Relaxed structures: I4/mmm Bi2O2Se(103) on R3m InGaZnO4(11-20)

3 cells of Bi2O2Se(103) on 2 of InGaZnO4(11-20), with [31-1] along [1-10-1]; the film is strained by +1.5% and −1.6% in the plane and +0.1% along its normal. The learned potential PET-MAD placed the film on the substrate, for up to three pairs of terminations. DFT then relaxed up to 6 Å on each side of the interface, with the rest of the substrate held and the rest of the film rigid, and the same atoms of each slab alone.

The interface (48 Bi, 22 Ga, 22 In, 136 O, 24 Se and 22 Zn atoms), relaxed in r2SCAN+rVV10:
274
Lattice="1.911 8.5737 0 -11.4659 0 0 0 0 53.76" pbc="T T F"
O -7.577 4.18 7.133
O -1.844 4.18 7.133
O -5.42 2.14 7.244
O 0.313 2.14 7.244
O -7.63 7.833 7.163
O -1.897 7.833 7.163
O -9.683 5.733 7.276
O -3.95 5.733 7.276
In -9.531 3.436 7.391
In -3.798 3.436 7.391
Ga -7.837 6.018 7.405
Ga -2.104 6.018 7.405
Zn -11.1 0.28 7.502
Zn -5.367 0.28 7.502
O -8.553 2 8.804
O -2.82 2 8.804
In -6.665 3.05 8.805
In -0.932 3.05 8.805
O -4.706 8.067 8.772
O 1.027 8.067 8.772
Zn -6.638 8.566 8.786
Zn -0.905 8.566 8.786
O -6.696 6.097 8.949
Ga -4.809 6.088 8.886
O -0.963 6.097 8.949
Ga 0.924 6.088 8.886
O -4.853 4.138 9.118
O 0.88 4.138 9.118
O -5.755 1.94 10.534
O -0.022 1.94 10.534
O -7.678 4.095 10.528
O -1.945 4.095 10.528
O -9.55 6.177 10.543
O -3.817 6.177 10.543
O -7.597 8.072 10.498
O -1.864 8.072 10.498
In -9.554 2.963 10.561
In -3.821 2.963 10.561
Ga -7.65 6.053 10.565
Ga -1.917 6.053 10.565
Zn -9.534 8.552 10.554
Zn -3.801 8.552 10.554
Zn -8.599 0.006 12.19
Zn -2.867 0.006 12.19
O -8.599 1.974 12.19
O -2.867 1.974 12.19
In -6.688 3.033 12.19
In -0.956 3.033 12.19
O -10.51 4.107 12.19
O -4.777 4.107 12.19
O -6.688 6.074 12.19
Ga -4.777 6.055 12.19
O -0.956 6.074 12.19
Ga 0.956 6.055 12.19
O -4.777 8.024 12.19
O 0.956 8.024 12.19
Zn -5.733 0.006 13.845
Zn 0 0.006 13.845
O -5.733 1.974 13.845
O 0 1.974 13.845
In -9.555 3.033 13.845
In -3.822 3.033 13.845
O -7.644 4.107 13.845
O -1.911 4.107 13.845
O -9.555 6.074 13.845
Ga -7.644 6.055 13.845
O -3.822 6.074 13.845
Ga -1.911 6.055 13.845
O -7.644 8.024 13.845
O -1.911 8.024 13.845
Zn -8.599 0.006 15.5
Zn -2.867 0.006 15.5
O -8.599 1.974 15.5
O -2.867 1.974 15.5
In -6.688 3.033 15.5
In -0.956 3.033 15.5
O -10.51 4.107 15.5
O -4.777 4.107 15.5
O -6.688 6.074 15.5
Ga -4.777 6.055 15.5
O -0.956 6.074 15.5
Ga 0.956 6.055 15.5
O -4.777 8.024 15.5
O 0.956 8.024 15.5
Zn -5.733 0.006 17.155
Zn 0 0.006 17.155
O -5.733 1.974 17.155
O 0 1.974 17.155
In -9.555 3.033 17.155
In -3.822 3.033 17.155
O -7.644 4.107 17.155
O -1.911 4.107 17.155
O -9.555 6.074 17.155
Ga -7.644 6.055 17.155
O -3.822 6.074 17.155
Ga -1.911 6.055 17.155
O -7.644 8.024 17.155
O -1.911 8.024 17.155
Zn -8.599 0.006 18.81
Zn -2.867 0.006 18.81
O -8.599 1.974 18.81
O -2.867 1.974 18.81
In -6.688 3.033 18.81
In -0.956 3.033 18.81
O -10.51 4.107 18.81
O -4.777 4.107 18.81
O -6.688 6.074 18.81
Ga -4.777 6.055 18.81
O -0.956 6.074 18.81
Ga 0.956 6.055 18.81
O -4.777 8.024 18.81
O 0.956 8.024 18.81
Zn -11.411 0.101 20.345
Zn -5.712 0.08 20.369
O 0.069 2.041 20.438
O -1.902 4.094 20.449
O -9.524 6 20.421
O -1.959 7.998 20.431
O -5.726 2.02 20.485
In -9.527 3.118 20.484
In -3.82 3.07 20.478
O -7.597 4.09 20.504
Ga -7.64 6.045 20.465
O -3.838 5.982 20.479
Ga -1.92 6.034 20.46
O -7.617 8.025 20.509
O 0.899 8.056 21.847
O -2.834 1.916 22.041
O -4.795 7.992 21.963
Zn -8.529 0.102 22.099
In -0.946 3.064 22.134
O -6.688 5.965 22.117
Ga -4.801 6.013 22.136
O -0.951 6.089 22.098
Ga 0.977 6.106 22.088
Zn -0.943 8.534 22.061
O -8.522 2.061 22.19
In -6.638 3.077 22.235
O -10.48 4.168 22.209
O -4.737 4.084 22.262
Zn -5.52 0.009 23.323
Zn -9.294 8.547 23.279
O 0.089 1.82 23.478
O -9.395 6.554 23.53
O -5.577 1.865 23.632
O -2.066 4.149 23.597
Ga -2.043 6.012 23.72
Ga -7.594 6.165 23.738
In -3.675 2.768 23.777
In -9.651 2.952 23.79
O -3.998 6.293 23.839
O -1.828 7.95 23.767
O -7.357 8.138 23.861
O -7.961 4.233 24.145
O -6.487 6.042 25.326
O -2.151 5.947 25.646
Bi -4.349 5.377 25.885
O -10.111 5.747 26.003
Se -2.571 2.101 26.148
Bi -6.4 8.345 26.058
Se -9.978 2.305 26.348
Bi 1.388 7.926 26.254
Bi -2.323 8.38 26.262
Bi -8.106 4.727 26.394
Se -6.257 2.222 26.651
Bi -0.533 5.002 26.896
O -4.44 7.202 26.924
O -8.114 7.33 27.033
O -0.523 7.244 27.174
O -0.513 0.01 28.4
O -8.178 0.062 28.476
O -4.364 0.052 28.508
Bi -4.471 2.467 28.918
Bi -8.092 2.315 28.99
Bi -0.521 2.258 29.089
Se -2.481 5.017 29.129
Se -6.252 4.907 29.204
Se -10.135 4.973 29.255
Bi -8.142 7.709 29.324
Bi -4.366 7.705 29.29
Bi -0.561 7.761 29.488
O -10.161 1.326 29.913
O -6.258 1.381 29.923
O -2.365 1.36 29.922
O -8.178 2.778 31.288
O -4.356 2.778 31.288
O -0.534 2.778 31.288
Bi -8.178 5.035 31.817
Bi -4.356 5.035 31.817
Bi -0.534 5.035 31.817
Se -6.268 7.732 32
Se -2.446 7.732 32
Se 1.376 7.732 32
Bi -10.089 1.854 32.184
Bi -6.267 1.854 32.184
Bi -2.445 1.854 32.184
O -10.089 4.111 32.712
O -6.267 4.111 32.712
O -2.445 4.111 32.712
O -8.178 5.5 34.103
O -4.356 5.5 34.103
O -0.534 5.5 34.103
Bi -8.178 7.756 34.632
Bi -4.356 7.756 34.632
Bi -0.534 7.756 34.632
Se -8.179 1.879 34.814
Se -4.357 1.879 34.814
Se -0.535 1.879 34.814
Bi -10.089 4.576 34.998
Bi -6.267 4.576 34.998
Bi -2.445 4.576 34.998
O -6.267 6.832 35.526
O -2.445 6.832 35.526
O 1.377 6.832 35.526
O -8.178 8.221 36.917
O -4.356 8.221 36.917
O -0.534 8.221 36.917
Bi -10.089 1.904 37.446
Bi -6.267 1.904 37.446
Bi -2.445 1.904 37.446
Se -8.179 4.601 37.628
Se -4.357 4.601 37.628
Se -0.535 4.601 37.628
Bi -6.267 7.297 37.812
Bi -2.445 7.297 37.812
Bi 1.377 7.297 37.812
O -8.178 0.98 38.341
O -4.356 0.98 38.341
O -0.534 0.98 38.341
O -10.089 2.369 39.731
O -6.267 2.369 39.731
O -2.445 2.369 39.731
Bi -10.089 4.625 40.26
Bi -6.267 4.625 40.26
Bi -2.445 4.625 40.26
Se -8.179 7.322 40.442
Se -4.357 7.322 40.442
Se -0.535 7.322 40.442
Bi -8.178 1.445 40.627
Bi -4.356 1.445 40.627
Bi -0.534 1.445 40.627
O -8.178 3.702 41.155
O -4.356 3.702 41.155
O -0.534 3.702 41.155
O -10.094 5.153 42.497
O -6.272 5.153 42.497
O -2.45 5.153 42.497
Bi -6.27 7.338 42.947
Bi -2.448 7.338 42.947
Bi 1.374 7.338 42.947
Se -10.085 1.468 43.289
Se -6.263 1.468 43.289
Se -2.441 1.468 43.289
Bi -8.178 4.191 43.55
Bi -4.356 4.191 43.55
Bi -0.534 4.191 43.55
O -8.181 6.486 43.937
O -4.36 6.486 43.937
O -0.538 6.486 43.937
O -6.273 7.778 45.304
O -2.451 7.778 45.304
O 1.371 7.778 45.304
Bi -8.193 1.354 45.803
Bi -4.372 1.354 45.803
Bi -0.55 1.354 45.803
Se -10.097 4.34 45.864
Se -6.275 4.34 45.864
Se -2.453 4.34 45.864
Bi -8.182 6.836 46.126
Bi -4.36 6.836 46.126
Bi -0.538 6.836 46.126
O -10.093 0.514 46.666
O -6.271 0.514 46.666
O -2.449 0.514 46.666

The strained slab of I4/mmm Bi2O2Se(103) alone (48 Bi, 48 O and 24 Se atoms), relaxed in r2SCAN+rVV10:
120
Lattice="1.911 8.5737 0 -11.4659 0 0 0 0 34.56" pbc="T T F"
O -10.073 5.962 6.789
O -6.252 5.962 6.789
O -2.43 5.962 6.789
Bi -6.254 8.272 7.366
Bi -2.432 8.271 7.365
Bi 1.39 8.271 7.365
Se -10.089 2.049 7.618
Se -6.267 2.049 7.618
Se -2.445 2.049 7.618
Bi -8.127 5.16 7.652
Bi -4.305 5.16 7.652
Bi -0.483 5.16 7.652
O -8.17 7.268 8.204
O -4.348 7.268 8.204
O -0.526 7.269 8.205
O -6.265 8.567 9.556
O -2.443 8.567 9.556
O 1.379 8.567 9.556
Bi -8.172 2.3 9.981
Bi -4.35 2.3 9.981
Bi -0.528 2.3 9.981
Se -10.117 4.969 10.172
Se -6.295 4.969 10.172
Se -2.473 4.969 10.172
Bi -8.174 7.728 10.524
Bi -4.352 7.728 10.524
Bi -0.53 7.728 10.524
O -10.091 1.329 11.001
O -6.269 1.329 11.001
O -2.447 1.329 11.001
O -8.183 2.773 12.347
O -4.361 2.773 12.347
O -0.539 2.773 12.347
Bi -8.182 5.03 12.877
Bi -4.361 5.03 12.877
Bi -0.539 5.03 12.877
Se -6.272 7.727 13.059
Se -2.45 7.727 13.059
Se 1.371 7.727 13.059
Bi -10.093 1.849 13.243
Bi -6.271 1.849 13.243
Bi -2.449 1.849 13.243
O -10.094 4.106 13.771
O -6.272 4.106 13.771
O -2.45 4.106 13.771
O -8.183 5.494 15.162
O -4.361 5.494 15.162
O -0.539 5.494 15.162
Bi -8.182 7.751 15.691
Bi -4.361 7.751 15.691
Bi -0.539 7.751 15.691
Se -8.183 1.874 15.873
Se -4.362 1.874 15.873
Se -0.539 1.874 15.873
Bi -10.093 4.571 16.057
Bi -6.271 4.571 16.057
Bi -2.449 4.571 16.057
O -6.272 6.827 16.586
O -2.45 6.827 16.586
O 1.372 6.827 16.586
O -8.183 8.216 17.976
O -4.361 8.216 17.976
O -0.539 8.216 17.976
Bi -10.093 1.899 18.505
Bi -6.271 1.899 18.505
Bi -2.45 1.899 18.505
Se -8.183 4.596 18.687
Se -4.362 4.596 18.687
Se -0.539 4.596 18.687
Bi -6.271 7.292 18.871
Bi -2.449 7.292 18.871
Bi 1.373 7.292 18.871
O -8.183 0.975 19.4
O -4.361 0.975 19.4
O -0.539 0.975 19.4
O -10.094 2.364 20.79
O -6.272 2.364 20.79
O -2.45 2.364 20.79
Bi -10.093 4.62 21.319
Bi -6.271 4.62 21.319
Bi -2.45 4.62 21.319
Se -8.183 7.317 21.502
Se -4.361 7.317 21.502
Se -0.539 7.317 21.502
Bi -8.182 1.44 21.686
Bi -4.36 1.44 21.686
Bi -0.538 1.44 21.686
O -8.183 3.696 22.214
O -4.361 3.696 22.214
O -0.539 3.696 22.214
O -10.098 5.148 23.556
O -6.276 5.148 23.556
O -2.454 5.148 23.556
Bi -6.274 7.333 24.006
Bi -2.452 7.333 24.006
Bi 1.37 7.333 24.006
Se -10.09 1.463 24.349
Se -6.268 1.463 24.349
Se -2.446 1.463 24.349
Bi -8.183 4.186 24.609
Bi -4.361 4.186 24.609
Bi -0.539 4.186 24.609
O -8.186 6.481 24.996
O -4.364 6.481 24.996
O -0.542 6.481 24.996
O -6.277 7.773 26.364
O -2.455 7.773 26.364
O 1.367 7.773 26.364
Bi -8.198 1.349 26.862
Bi -4.376 1.349 26.862
Bi -0.554 1.349 26.862
Se -10.101 4.335 26.924
Se -6.279 4.335 26.924
Se -2.457 4.335 26.924
Bi -8.187 6.831 27.185
Bi -4.365 6.831 27.185
Bi -0.543 6.831 27.185
O -10.097 0.508 27.725
O -6.275 0.508 27.725
O -2.454 0.508 27.725
